Relaxed structures from a DFT study of the fcc Cu(111) / 7.5 Cl atoms per nm² / fcc Cu(111) junction

They can include metastable forms and reference structures, such as a clean host or a free molecule. Learned potentials proposed many of the starting structures, and made any amorphous part.

The stack (Cl5Cu120), relaxed in r2SCAN under constraints:
125
Lattice="8.7585 0 0 -4.3793 7.5851 0 0 0 34" pbc="T T F"
Cu 2.92 0 6.5
Cu 7.299 0 6.5
Cu 0.73 1.264 6.5
Cu 5.109 1.264 6.5
Cu -1.46 2.528 6.5
Cu 2.92 2.528 6.5
Cu 0.73 3.793 6.5
Cu 5.109 3.793 6.5
Cu -1.46 5.057 6.5
Cu 2.92 5.057 6.5
Cu -3.649 6.321 6.5
Cu 0.73 6.321 6.5
Cu 1.46 0 8.564
Cu 5.839 0 8.564
Cu -0.73 1.264 8.564
Cu 3.649 1.264 8.564
Cu 1.46 2.528 8.564
Cu 5.839 2.528 8.564
Cu -0.73 3.793 8.564
Cu 3.649 3.793 8.564
Cu -2.92 5.057 8.564
Cu 1.46 5.057 8.564
Cu -0.73 6.321 8.564
Cu 3.649 6.321 8.564
Cu 4.385 0.003 10.625
Cu 2.194 1.264 10.63
Cu 6.567 1.264 10.625
Cu 0.005 2.53 10.617
Cu 4.384 2.526 10.617
Cu -2.186 3.793 10.63
Cu 2.188 3.793 10.625
Cu 0.006 5.053 10.625
Cu 4.384 5.06 10.625
Cu -2.189 6.321 10.617
Cu 2.194 6.321 10.617
Cu -4.374 7.581 10.624
Cu 0.731 1.261 12.683
Cu 5.111 1.271 12.706
Cu -1.453 2.522 12.684
Cu 2.927 2.534 12.684
Cu 0.731 3.785 12.706
Cu 5.11 3.795 12.683
Cu -1.448 5.059 12.684
Cu 2.924 5.06 12.677
Cu -3.634 6.321 12.707
Cu 0.741 6.321 12.675
Cu -1.448 7.582 12.684
Cu 2.924 7.582 12.674
Cu 5.842 0.001 14.71
Cu 8.021 1.244 14.724
Cu 3.673 1.278 14.72
Cu 1.44 2.536 14.717
Cu 5.818 2.518 14.717
Cu -0.707 3.777 14.72
Cu 3.64 3.813 14.727
Cu -2.913 5.079 14.718
Cu 1.462 5.055 14.713
Cu -0.703 6.32 14.726
Cu 3.653 6.321 14.711
Cu -2.912 7.56 14.718
Cl 2.194 1.25 16.679
Cl 6.569 3.783 16.679
Cl 7.59 0.478 16.992
Cl 3.206 4.544 17.004
Cl 0.167 6.3 16.997
Cu 2.188 1.234 19.079
Cu 6.568 1.24 19.102
Cu 2.188 3.755 19.103
Cu 6.567 3.763 19.079
Cu -0.009 5.024 19.104
Cu 4.383 5.023 19.105
Cu -0.008 7.557 19.103
Cu 4.382 7.56 19.104
Cu 0.011 2.519 19.168
Cu 4.391 2.477 19.17
Cu -2.216 6.291 19.17
Cu 2.188 6.29 19.176
Cu 5.112 1.219 21.142
Cu 0.733 3.776 21.142
Cu 5.087 6.291 21.143
Cu 0.729 1.226 21.155
Cu 2.905 2.498 21.154
Cu 7.284 2.498 21.153
Cu 5.108 3.77 21.155
Cu -1.461 5.018 21.154
Cu 2.915 5.023 21.17
Cu 0.721 6.29 21.169
Cu -1.461 7.564 21.154
Cu 2.915 7.558 21.169
Cu 3.65 1.237 23.215
Cu 8.027 1.236 23.216
Cu 1.452 2.499 23.215
Cu 5.832 2.497 23.214
Cu -0.73 3.759 23.215
Cu 3.648 3.76 23.217
Cu 1.455 5.024 23.226
Cu 5.838 5.031 23.215
Cu -0.737 6.291 23.216
Cu 3.649 6.291 23.226
Cu -2.921 7.551 23.215
Cu 1.455 7.557 23.226
Cu 2.189 1.234 25.277
Cu 6.569 1.234 25.277
Cu 0 2.498 25.277
Cu 4.379 2.498 25.277
Cu 2.189 3.762 25.277
Cu 6.569 3.762 25.277
Cu 0 5.026 25.277
Cu 4.379 5.026 25.277
Cu -2.19 6.291 25.277
Cu 2.189 6.291 25.277
Cu 0 7.555 25.277
Cu 4.379 7.555 25.277
Cu 0.73 1.234 27.342
Cu 5.109 1.234 27.342
Cu 2.919 2.498 27.342
Cu 7.299 2.498 27.342
Cu 0.73 3.762 27.342
Cu 5.109 3.762 27.342
Cu -1.46 5.026 27.342
Cu 2.919 5.026 27.342
Cu 0.73 6.291 27.342
Cu 5.109 6.291 27.342
Cu -1.46 7.555 27.342
Cu 2.919 7.555 27.342

The stack (Cl5Cu120), relaxed in r2SCAN under constraints:
125
Lattice="8.7585 0 0 -4.3793 7.5851 0 0 0 34" pbc="T T F"
Cu 2.92 0 6.5
Cu 7.299 0 6.5
Cu 0.73 1.264 6.5
Cu 5.109 1.264 6.5
Cu -1.46 2.528 6.5
Cu 2.92 2.528 6.5
Cu 0.73 3.793 6.5
Cu 5.109 3.793 6.5
Cu -1.46 5.057 6.5
Cu 2.92 5.057 6.5
Cu -3.649 6.321 6.5
Cu 0.73 6.321 6.5
Cu 1.46 0 8.564
Cu 5.839 0 8.564
Cu -0.73 1.264 8.564
Cu 3.649 1.264 8.564
Cu 1.46 2.528 8.564
Cu 5.839 2.528 8.564
Cu -0.73 3.793 8.564
Cu 3.649 3.793 8.564
Cu -2.92 5.057 8.564
Cu 1.46 5.057 8.564
Cu -0.73 6.321 8.564
Cu 3.649 6.321 8.564
Cu 0.004 0.002 10.626
Cu 4.387 0.002 10.62
Cu 2.189 1.266 10.622
Cu 6.569 1.262 10.621
Cu 0.007 2.526 10.621
Cu 4.383 2.527 10.626
Cu -2.186 3.796 10.62
Cu 2.193 3.792 10.626
Cu 0.001 5.056 10.625
Cu 4.383 5.057 10.626
Cu -2.186 6.317 10.62
Cu 2.193 6.321 10.626
Cu 2.926 -0.001 12.659
Cu 7.306 0.005 12.688
Cu 0.742 1.274 12.706
Cu 5.121 1.254 12.705
Cu -1.453 2.528 12.659
Cu 2.927 2.523 12.689
Cu 0.73 3.79 12.689
Cu 5.12 3.788 12.688
Cu -1.464 5.056 12.706
Cu 2.927 5.056 12.677
Cu -3.638 6.325 12.689
Cu 0.73 6.323 12.688
Cu 1.448 0.013 14.714
Cu -0.708 1.259 14.711
Cu 3.671 1.268 14.711
Cu 5.827 2.514 14.713
Cu 1.476 2.551 14.744
Cu -0.732 3.81 14.712
Cu 3.654 3.789 14.709
Cu 1.46 5.057 14.708
Cu 5.817 5.056 14.742
Cu -0.732 6.302 14.712
Cu 3.654 6.324 14.708
Cu 1.475 7.564 14.742
Cl -1.455 2.52 16.683
Cl -1.459 7.574 16.683
Cl 1.906 3.286 17.021
Cl 4.945 5.039 17.012
Cl 1.901 6.8 17.011
Cu 2.92 2.494 19.115
Cu 7.299 2.504 19.081
Cu 0.722 3.763 19.116
Cu 5.119 3.764 19.115
Cu 0.723 6.302 19.116
Cu 5.118 6.3 19.115
Cu -1.459 7.56 19.081
Cu 2.92 7.57 19.114
Cu 0.72 1.221 19.183
Cu 5.1 1.257 19.182
Cu -1.438 5.032 19.184
Cu 2.921 5.032 19.165
Cu 3.63 1.242 21.154
Cu 8.009 1.237 21.153
Cu 1.457 2.506 21.181
Cu 5.842 2.519 21.154
Cu -0.722 3.754 21.154
Cu 3.647 3.765 21.165
Cu 1.455 5.032 21.164
Cu 5.833 5.032 21.181
Cu -0.722 6.31 21.154
Cu 3.647 6.298 21.164
Cu -2.916 7.544 21.154
Cu 1.457 7.558 21.181
Cu 2.187 1.236 23.225
Cu 6.566 1.243 23.225
Cu -0.003 2.499 23.225
Cu 4.381 2.502 23.223
Cu 2.19 3.769 23.232
Cu 6.573 3.768 23.225
Cu -0.003 5.032 23.222
Cu 4.378 5.032 23.232
Cu -2.185 6.296 23.225
Cu 2.19 6.295 23.232
Cu -0.003 7.564 23.225
Cu 4.381 7.562 23.223
Cu 0.733 1.239 25.286
Cu 5.112 1.239 25.286
Cu 2.922 2.504 25.286
Cu 7.302 2.504 25.286
Cu 0.733 3.768 25.286
Cu 5.112 3.768 25.286
Cu -1.457 5.032 25.286
Cu 2.922 5.032 25.286
Cu 0.733 6.296 25.286
Cu 5.112 6.296 25.286
Cu -1.457 7.56 25.286
Cu 2.922 7.56 25.286
Cu 3.652 1.239 27.35
Cu 8.031 1.239 27.35
Cu 1.463 2.504 27.35
Cu 5.842 2.504 27.35
Cu -0.727 3.768 27.35
Cu 3.652 3.768 27.35
Cu 1.463 5.032 27.35
Cu 5.842 5.032 27.35
Cu -0.727 6.296 27.35
Cu 3.652 6.296 27.35
Cu -2.917 7.56 27.35
Cu 1.463 7.56 27.35

The stack (Cl5Cu120), relaxed in r2SCAN under constraints:
125
Lattice="8.7585 0 0 -4.3793 7.5851 0 0 0 34" pbc="T T F"
Cu 2.92 0 6.5
Cu 7.299 0 6.5
Cu 0.73 1.264 6.5
Cu 5.109 1.264 6.5
Cu -1.46 2.528 6.5
Cu 2.92 2.528 6.5
Cu 0.73 3.793 6.5
Cu 5.109 3.793 6.5
Cu -1.46 5.057 6.5
Cu 2.92 5.057 6.5
Cu -3.649 6.321 6.5
Cu 0.73 6.321 6.5
Cu 1.46 0 8.564
Cu 5.839 0 8.564
Cu -0.73 1.264 8.564
Cu 3.649 1.264 8.564
Cu 1.46 2.528 8.564
Cu 5.839 2.528 8.564
Cu -0.73 3.793 8.564
Cu 3.649 3.793 8.564
Cu -2.92 5.057 8.564
Cu 1.46 5.057 8.564
Cu -0.73 6.321 8.564
Cu 3.649 6.321 8.564
Cu 2.188 1.264 10.624
Cu 6.571 1.266 10.618
Cu 0.006 2.528 10.628
Cu 4.384 2.528 10.618
Cu -2.187 3.791 10.618
Cu 2.188 3.792 10.624
Cu 0.006 5.061 10.625
Cu 4.38 5.059 10.627
Cu -2.184 6.325 10.625
Cu 2.195 6.317 10.625
Cu -4.374 7.581 10.625
Cu 0.001 7.583 10.627
Cu 2.92 0.016 12.696
Cu 7.304 0.002 12.669
Cu 0.725 1.251 12.696
Cu 5.115 1.262 12.685
Cu -1.452 2.529 12.686
Cu 2.928 2.529 12.669
Cu 0.725 3.806 12.696
Cu 5.115 3.795 12.685
Cu 2.92 5.041 12.696
Cu -1.454 5.055 12.669
Cu -3.627 6.319 12.697
Cu 0.752 6.324 12.697
Cu -0.72 1.259 14.735
Cu 3.644 1.26 14.735
Cu 1.441 2.529 14.666
Cu 5.841 2.529 14.683
Cu -0.72 3.798 14.735
Cu 3.644 3.797 14.735
Cu -2.916 5.066 14.736
Cu -0.717 6.339 14.668
Cu 3.662 6.303 14.668
Cu 1.463 7.576 14.736
Cu 1.463 0.001 14.769
Cu 1.463 5.056 14.769
Cl 6.872 0.769 16.843
Cl 3.833 2.53 16.837
Cl -1.886 4.292 16.843
Cl 1.481 0.006 17.167
Cl 1.481 5.055 17.167
Cu 7.317 0.022 19.118
Cu 0.763 1.29 19.127
Cu 5.139 1.265 19.132
Cu -1.429 2.53 19.135
Cu 2.975 2.53 19.116
Cu 0.763 3.77 19.127
Cu 5.139 3.796 19.132
Cu -1.442 5.038 19.118
Cu 2.97 5.073 19.125
Cu -3.643 6.314 19.127
Cu 0.736 6.332 19.127
Cu -1.409 7.572 19.125
Cu 0.042 2.53 21.138
Cu 4.408 5.066 21.139
Cu 0.029 7.58 21.139
Cu 0.028 0.005 21.161
Cu 2.229 1.269 21.16
Cu 6.601 1.269 21.169
Cu 4.417 2.53 21.169
Cu -2.158 3.792 21.169
Cu 2.229 3.791 21.16
Cu 0.028 5.056 21.161
Cu -2.155 6.317 21.16
Cu 2.224 6.329 21.16
Cu 1.491 0.003 23.214
Cu 5.865 0.002 23.22
Cu -0.698 1.27 23.22
Cu 3.682 1.263 23.219
Cu 1.488 2.53 23.227
Cu 5.87 2.53 23.227
Cu -0.698 3.791 23.22
Cu 3.682 3.798 23.219
Cu -2.894 5.059 23.22
Cu 1.491 5.058 23.214
Cu -0.698 6.325 23.227
Cu 3.681 6.321 23.227
Cu 2.947 0.002 25.28
Cu 7.326 0.002 25.28
Cu 0.757 1.266 25.28
Cu 5.136 1.266 25.28
Cu -1.433 2.531 25.28
Cu 2.947 2.531 25.28
Cu 0.757 3.795 25.28
Cu 5.136 3.795 25.28
Cu -1.433 5.059 25.28
Cu 2.947 5.059 25.28
Cu -3.622 6.323 25.28
Cu 0.757 6.323 25.28
Cu 0.027 0.002 27.344
Cu 4.406 0.002 27.344
Cu 2.217 1.266 27.344
Cu 6.596 1.266 27.344
Cu 0.027 2.531 27.344
Cu 4.406 2.531 27.344
Cu -2.163 3.795 27.344
Cu 2.217 3.795 27.344
Cu 0.027 5.059 27.344
Cu 4.406 5.059 27.344
Cu -2.163 6.323 27.344
Cu 2.217 6.323 27.344

The stack (Cl5Cu120), relaxed in r2SCAN under constraints:
125
Lattice="8.7585 0 0 -4.3793 7.5851 0 0 0 34" pbc="T T F"
Cu 2.92 0 6.5
Cu 7.299 0 6.5
Cu 0.73 1.264 6.5
Cu 5.109 1.264 6.5
Cu -1.46 2.528 6.5
Cu 2.92 2.528 6.5
Cu 0.73 3.793 6.5
Cu 5.109 3.793 6.5
Cu -1.46 5.057 6.5
Cu 2.92 5.057 6.5
Cu -3.649 6.321 6.5
Cu 0.73 6.321 6.5
Cu 1.46 0 8.564
Cu 5.839 0 8.564
Cu -0.73 1.264 8.564
Cu 3.649 1.264 8.564
Cu 1.46 2.528 8.564
Cu 5.839 2.528 8.564
Cu -0.73 3.793 8.564
Cu 3.649 3.793 8.564
Cu -2.92 5.057 8.564
Cu 1.46 5.057 8.564
Cu -0.73 6.321 8.564
Cu 3.649 6.321 8.564
Cu 0.006 0.002 10.619
Cu 2.193 1.265 10.631
Cu 6.571 1.264 10.628
Cu 0.006 2.527 10.618
Cu 4.382 2.53 10.631
Cu -2.189 3.792 10.619
Cu 2.196 3.789 10.615
Cu 0.005 5.062 10.624
Cu 4.383 5.055 10.619
Cu -2.185 6.322 10.63
Cu 2.188 6.322 10.625
Cu 0.006 7.581 10.623
Cu 2.934 0.006 12.688
Cu 0.728 1.267 12.693
Cu 5.109 1.26 12.685
Cu -1.444 2.525 12.676
Cu 2.923 2.535 12.708
Cu 0.743 3.794 12.667
Cu 5.119 3.802 12.692
Cu -1.446 5.055 12.686
Cu 2.923 5.052 12.671
Cu -3.645 6.313 12.677
Cu 0.733 6.326 12.712
Cu 2.927 7.578 12.688
Cu 1.454 0 14.678
Cu 5.826 0.001 14.739
Cu 8.025 1.239 14.736
Cu 1.457 2.509 14.723
Cu 5.847 2.536 14.676
Cu -0.732 3.783 14.706
Cu 3.674 3.792 14.727
Cu -2.891 5.052 14.731
Cu 1.458 5.062 14.696
Cu -0.718 6.338 14.742
Cu 3.662 6.315 14.714
Cu 3.647 1.277 14.76
Cl 0.445 3.425 16.772
Cl 3.434 5.139 16.813
Cl 6.847 0.847 16.921
Cl -1.928 5.907 16.916
Cl 3.466 1.673 17.122
Cu -0.239 0.599 19.111
Cu 4.151 0.582 19.119
Cu 1.936 1.859 19.095
Cu 6.348 1.888 19.088
Cu -0.22 3.143 19.064
Cu 4.156 3.137 19.098
Cu -2.421 4.396 19.1
Cu 1.942 4.418 19.103
Cu -0.239 5.672 19.12
Cu 4.123 5.652 19.067
Cu -2.454 6.917 19.09
Cu 1.941 6.936 19.111
Cu 2.67 0.6 21.137
Cu 0.491 1.872 21.116
Cu 4.873 1.872 21.137
Cu -1.693 3.136 21.105
Cu 2.676 3.134 21.129
Cu 0.486 4.399 21.132
Cu 4.864 4.396 21.115
Cu 2.676 5.666 21.133
Cu -3.899 6.917 21.11
Cu 0.483 6.935 21.128
Cu 7.053 0.611 21.151
Cu -1.706 5.665 21.151
Cu 1.214 0.605 23.189
Cu 5.597 0.606 23.201
Cu -0.967 1.874 23.188
Cu 3.409 1.871 23.192
Cu 1.22 3.134 23.192
Cu 5.604 3.139 23.19
Cu -0.971 4.396 23.191
Cu 3.41 4.398 23.192
Cu -3.164 5.663 23.189
Cu 1.219 5.664 23.19
Cu -0.968 6.928 23.2
Cu 3.412 6.927 23.192
Cu -0.237 0.607 25.251
Cu 4.143 0.607 25.251
Cu 1.953 1.871 25.251
Cu 6.332 1.871 25.251
Cu -0.237 3.135 25.251
Cu 4.143 3.135 25.251
Cu -2.426 4.399 25.251
Cu 1.953 4.399 25.251
Cu -0.237 5.664 25.251
Cu 4.143 5.664 25.251
Cu -2.426 6.928 25.251
Cu 1.953 6.928 25.251
Cu 2.683 0.607 27.316
Cu 7.062 0.607 27.316
Cu 0.493 1.871 27.316
Cu 4.872 1.871 27.316
Cu -1.696 3.135 27.316
Cu 2.683 3.135 27.316
Cu 0.493 4.399 27.316
Cu 4.872 4.399 27.316
Cu -1.696 5.664 27.316
Cu 2.683 5.664 27.316
Cu -3.886 6.928 27.316
Cu 0.493 6.928 27.316

The stack (Cl5Cu120), relaxed in r2SCAN under constraints:
125
Lattice="8.7585 0 0 -4.3793 7.5851 0 0 0 34" pbc="T T F"
Cu 2.92 0 6.5
Cu 7.299 0 6.5
Cu 0.73 1.264 6.5
Cu 5.109 1.264 6.5
Cu -1.46 2.528 6.5
Cu 2.92 2.528 6.5
Cu 0.73 3.793 6.5
Cu 5.109 3.793 6.5
Cu -1.46 5.057 6.5
Cu 2.92 5.057 6.5
Cu -3.649 6.321 6.5
Cu 0.73 6.321 6.5
Cu 1.46 0 8.564
Cu 5.839 0 8.564
Cu -0.73 1.264 8.564
Cu 3.649 1.264 8.564
Cu 1.46 2.528 8.564
Cu 5.839 2.528 8.564
Cu -0.73 3.793 8.564
Cu 3.649 3.793 8.564
Cu -2.92 5.057 8.564
Cu 1.46 5.057 8.564
Cu -0.73 6.321 8.564
Cu 3.649 6.321 8.564
Cu 0.006 0.001 10.618
Cu 2.19 1.264 10.626
Cu 6.574 1.265 10.631
Cu 0.007 2.524 10.624
Cu 4.386 2.532 10.625
Cu -2.187 3.792 10.618
Cu 2.195 3.792 10.617
Cu 0.007 5.061 10.624
Cu 4.386 5.053 10.625
Cu -2.184 6.321 10.631
Cu 2.19 6.321 10.625
Cu 0.006 7.584 10.618
Cu 2.929 0.006 12.686
Cu 0.733 1.256 12.705
Cu 5.112 1.267 12.685
Cu -1.445 2.531 12.685
Cu 2.927 2.531 12.676
Cu 0.742 3.792 12.671
Cu 5.128 3.792 12.706
Cu -1.445 5.054 12.685
Cu 2.927 5.055 12.674
Cu -3.645 6.318 12.685
Cu 0.733 6.329 12.704
Cu 2.929 7.578 12.685
Cu 1.444 0.009 14.718
Cu -0.703 1.247 14.72
Cu 3.642 1.289 14.732
Cu 1.464 2.528 14.706
Cu 5.849 2.551 14.718
Cu -0.7 3.792 14.727
Cu 3.656 3.793 14.707
Cu 5.85 5.033 14.718
Cu 1.465 5.056 14.704
Cu -0.702 6.337 14.72
Cu 3.643 6.297 14.73
Cu 1.443 7.575 14.718
Cl 6.591 1.253 16.678
Cl -2.164 6.311 16.678
Cl 3.243 2.018 17.03
Cl 0.189 3.775 17.003
Cl 3.246 5.538 17.018
Cu 2.236 1.229 19.112
Cu 6.616 1.24 19.077
Cu 0.038 2.501 19.112
Cu 4.435 2.498 19.114
Cu 0.039 5.034 19.11
Cu 4.434 5.038 19.114
Cu -2.142 6.295 19.077
Cu 2.237 6.305 19.11
Cu -2.164 3.768 19.182
Cu 2.237 3.768 19.165
Cu 0.057 7.541 19.183
Cu -4.323 7.58 19.183
Cu 3.699 1.242 21.184
Cu -0.685 1.258 21.156
Cu 1.509 2.5 21.167
Cu 5.877 2.489 21.157
Cu -0.677 3.768 21.183
Cu 3.704 3.768 21.168
Cu -2.881 5.047 21.157
Cu 1.509 5.035 21.166
Cu -0.685 6.278 21.156
Cu 3.699 6.294 21.184
Cu -2.85 7.564 21.156
Cu 1.53 7.557 21.156
Cu 2.25 1.239 23.236
Cu 6.63 1.239 23.229
Cu 0.062 2.502 23.235
Cu 4.442 2.505 23.236
Cu -2.135 3.768 23.228
Cu 2.251 3.768 23.236
Cu 0.062 5.034 23.235
Cu 4.442 5.03 23.236
Cu -2.128 6.296 23.229
Cu 2.25 6.296 23.235
Cu -4.314 7.566 23.228
Cu 0.065 7.554 23.228
Cu 0.798 1.239 25.291
Cu 5.177 1.239 25.291
Cu -1.392 2.503 25.291
Cu 2.988 2.503 25.291
Cu 0.798 3.768 25.291
Cu 5.177 3.768 25.291
Cu -1.392 5.032 25.291
Cu 2.988 5.032 25.291
Cu -3.581 6.296 25.291
Cu 0.798 6.296 25.291
Cu -1.392 7.56 25.291
Cu 2.988 7.56 25.291
Cu -0.662 1.239 27.355
Cu 3.718 1.239 27.355
Cu 1.528 2.503 27.355
Cu 5.907 2.503 27.355
Cu -0.662 3.768 27.355
Cu 3.718 3.768 27.355
Cu -2.851 5.032 27.355
Cu 1.528 5.032 27.355
Cu -0.662 6.296 27.355
Cu 3.718 6.296 27.355
Cu -2.851 7.56 27.355
Cu 1.528 7.56 27.355

The stack (Cl5Cu120), relaxed in r2SCAN under constraints:
125
Lattice="8.7585 0 0 -4.3793 7.5851 0 0 0 34" pbc="T T F"
Cu 2.92 0 6.5
Cu 7.299 0 6.5
Cu 0.73 1.264 6.5
Cu 5.109 1.264 6.5
Cu -1.46 2.528 6.5
Cu 2.92 2.528 6.5
Cu 0.73 3.793 6.5
Cu 5.109 3.793 6.5
Cu -1.46 5.057 6.5
Cu 2.92 5.057 6.5
Cu -3.649 6.321 6.5
Cu 0.73 6.321 6.5
Cu 1.46 0 8.564
Cu 5.839 0 8.564
Cu -0.73 1.264 8.564
Cu 3.649 1.264 8.564
Cu 1.46 2.528 8.564
Cu 5.839 2.528 8.564
Cu -0.73 3.793 8.564
Cu 3.649 3.793 8.564
Cu -2.92 5.057 8.564
Cu 1.46 5.057 8.564
Cu -0.73 6.321 8.564
Cu 3.649 6.321 8.564
Cu 0.001 0.001 10.627
Cu 4.385 0.005 10.624
Cu 2.195 1.269 10.624
Cu 6.574 1.26 10.624
Cu 0.005 2.524 10.624
Cu 4.38 2.528 10.627
Cu -2.188 3.795 10.617
Cu 2.186 3.793 10.624
Cu 0.004 5.057 10.628
Cu 4.384 5.057 10.617
Cu -2.188 6.319 10.617
Cu 2.186 6.321 10.624
Cu 0.751 1.261 12.695
Cu 5.13 1.269 12.695
Cu -1.456 2.532 12.666
Cu 2.919 2.545 12.695
Cu 0.723 3.78 12.695
Cu 5.115 3.795 12.69
Cu -1.458 5.057 12.69
Cu 2.928 5.057 12.666
Cu -3.643 6.319 12.691
Cu 0.723 6.335 12.695
Cu -1.456 7.583 12.666
Cu 2.919 7.569 12.695
Cu 1.456 0.015 14.731
Cu -0.721 1.25 14.664
Cu 3.658 1.281 14.665
Cu 5.835 2.514 14.731
Cu -0.714 3.789 14.73
Cu 3.639 3.783 14.73
Cu -2.919 5.057 14.717
Cu 1.443 5.058 14.664
Cu -0.714 6.326 14.73
Cu 3.64 6.333 14.73
Cu 5.84 0.001 14.771
Cu 1.46 2.53 14.771
Cl -1.916 3.325 16.782
Cl 3.808 5.065 16.784
Cl -1.907 6.819 16.783
Cl 5.836 0.019 17.182
Cl 1.45 2.538 17.182
Cu -2.193 3.813 19.125
Cu 4.371 5.081 19.127
Cu -2.193 6.348 19.125
Cu 4.366 0.029 19.175
Cu 2.194 1.283 19.174
Cu 6.573 1.293 19.174
Cu -0.013 2.548 19.175
Cu 2.185 3.826 19.172
Cu 2.185 6.336 19.173
Cu -0.003 0.022 19.258
Cu 4.376 2.554 19.257
Cu -0.006 5.081 19.258
Cu 2.913 0.027 21.189
Cu 7.284 0.024 21.234
Cu 0.724 1.294 21.235
Cu 5.103 1.283 21.235
Cu -1.466 2.55 21.19
Cu 2.905 2.553 21.234
Cu 0.725 3.812 21.235
Cu 5.109 3.831 21.205
Cu -1.484 5.081 21.204
Cu 2.907 5.081 21.189
Cu -3.65 6.332 21.205
Cu 0.725 6.351 21.235
Cu 1.455 0.021 23.272
Cu 5.832 0.025 23.29
Cu -0.737 1.29 23.285
Cu 3.642 1.288 23.285
Cu 1.453 2.554 23.29
Cu 5.835 2.558 23.272
Cu -0.741 3.819 23.272
Cu 3.647 3.821 23.272
Cu -2.926 5.082 23.281
Cu 1.456 5.082 23.286
Cu -0.741 6.345 23.272
Cu 3.647 6.343 23.272
Cu -0.003 0.026 25.338
Cu 4.376 0.026 25.338
Cu 2.186 1.29 25.338
Cu 6.565 1.29 25.338
Cu -0.003 2.554 25.338
Cu 4.376 2.554 25.338
Cu -2.193 3.818 25.338
Cu 2.186 3.818 25.338
Cu -0.003 5.082 25.338
Cu 4.376 5.082 25.338
Cu -2.193 6.346 25.338
Cu 2.186 6.346 25.338
Cu 2.916 0.026 27.403
Cu 7.295 0.026 27.403
Cu 0.726 1.29 27.403
Cu 5.106 1.29 27.403
Cu -1.463 2.554 27.403
Cu 2.916 2.554 27.403
Cu 0.726 3.818 27.403
Cu 5.106 3.818 27.403
Cu -1.463 5.082 27.403
Cu 2.916 5.082 27.403
Cu -3.653 6.346 27.403
Cu 0.726 6.346 27.403

The stack (Cl5Cu120), relaxed in r2SCAN under constraints:
125
Lattice="8.7585 0 0 -4.3793 7.5851 0 0 0 34" pbc="T T F"
Cu 2.92 0 6.5
Cu 7.299 0 6.5
Cu 0.73 1.264 6.5
Cu 5.109 1.264 6.5
Cu -1.46 2.528 6.5
Cu 2.92 2.528 6.5
Cu 0.73 3.793 6.5
Cu 5.109 3.793 6.5
Cu -1.46 5.057 6.5
Cu 2.92 5.057 6.5
Cu -3.649 6.321 6.5
Cu 0.73 6.321 6.5
Cu 1.46 0 8.564
Cu 5.839 0 8.564
Cu -0.73 1.264 8.564
Cu 3.649 1.264 8.564
Cu 1.46 2.528 8.564
Cu 5.839 2.528 8.564
Cu -0.73 3.793 8.564
Cu 3.649 3.793 8.564
Cu -2.92 5.057 8.564
Cu 1.46 5.057 8.564
Cu -0.73 6.321 8.564
Cu 3.649 6.321 8.564
Cu 4.38 0.001 10.623
Cu 2.196 1.262 10.621
Cu 6.574 1.261 10.626
Cu 0.004 2.531 10.621
Cu 4.383 2.529 10.624
Cu -2.187 3.792 10.625
Cu 2.189 3.793 10.625
Cu 0.004 5.054 10.621
Cu 4.383 5.056 10.624
Cu -2.185 6.324 10.626
Cu 2.196 6.323 10.623
Cu -4.379 7.583 10.624
Cu 2.932 0.009 12.702
Cu 0.737 1.264 12.666
Cu 5.12 1.262 12.687
Cu -1.452 2.523 12.685
Cu 2.922 2.528 12.684
Cu 0.727 3.792 12.701
Cu 5.117 3.792 12.689
Cu -1.451 5.062 12.684
Cu 2.923 5.055 12.687
Cu -3.64 6.321 12.688
Cu 0.737 6.321 12.666
Cu 2.932 7.575 12.705
Cu 1.476 0.006 14.713
Cu 8.03 1.247 14.719
Cu 3.654 1.268 14.725
Cu 1.449 2.536 14.715
Cu 5.851 2.513 14.717
Cu -0.727 3.792 14.72
Cu 3.636 3.792 14.716
Cu 1.451 5.049 14.714
Cu -2.907 5.07 14.718
Cu -0.728 6.337 14.717
Cu 3.658 6.312 14.732
Cu 1.478 7.577 14.717
Cl 0.699 1.298 16.897
Cl 4.086 2.111 16.891
Cl -1.705 3.826 16.87
Cl 4.087 5.537 16.928
Cl 0.703 6.351 16.896
Cu 1.405 0.067 19.077
Cu 5.782 0.052 19.079
Cu 3.583 1.328 19.066
Cu 7.956 1.31 19.078
Cu 1.375 2.596 19.076
Cu 5.776 2.573 19.076
Cu -0.809 3.851 19.064
Cu 3.562 3.852 19.077
Cu 1.374 5.107 19.075
Cu 5.776 5.131 19.075
Cu -0.802 6.394 19.077
Cu 3.579 6.38 19.073
Cu 2.858 0.069 21.09
Cu 7.237 0.051 21.092
Cu 0.663 1.324 21.127
Cu 5.045 1.321 21.108
Cu 2.849 2.589 21.106
Cu 7.232 2.584 21.107
Cu 0.653 3.852 21.088
Cu 5.043 3.852 21.104
Cu -1.527 5.12 21.105
Cu 2.848 5.115 21.108
Cu 0.663 6.379 21.127
Cu 5.046 6.383 21.109
Cu 4.307 0.06 23.17
Cu 8.686 0.058 23.171
Cu 2.123 1.322 23.171
Cu 6.501 1.321 23.167
Cu -0.07 2.59 23.17
Cu 4.31 2.589 23.169
Cu 2.115 3.851 23.168
Cu 6.498 3.852 23.168
Cu -0.07 5.113 23.17
Cu 4.31 5.115 23.169
Cu -2.257 6.382 23.167
Cu 2.123 6.382 23.172
Cu 1.387 0.059 25.229
Cu 5.766 0.059 25.229
Cu 3.577 1.323 25.229
Cu 7.956 1.323 25.229
Cu 1.387 2.587 25.229
Cu 5.766 2.587 25.229
Cu -0.803 3.851 25.229
Cu 3.577 3.851 25.229
Cu 1.387 5.116 25.229
Cu 5.766 5.116 25.229
Cu -0.803 6.38 25.229
Cu 3.577 6.38 25.229
Cu 2.847 0.059 27.293
Cu 7.226 0.059 27.293
Cu 0.657 1.323 27.293
Cu 5.036 1.323 27.293
Cu 2.847 2.587 27.293
Cu 7.226 2.587 27.293
Cu 0.657 3.851 27.293
Cu 5.036 3.851 27.293
Cu -1.532 5.116 27.293
Cu 2.847 5.116 27.293
Cu 0.657 6.38 27.293
Cu 5.037 6.38 27.293
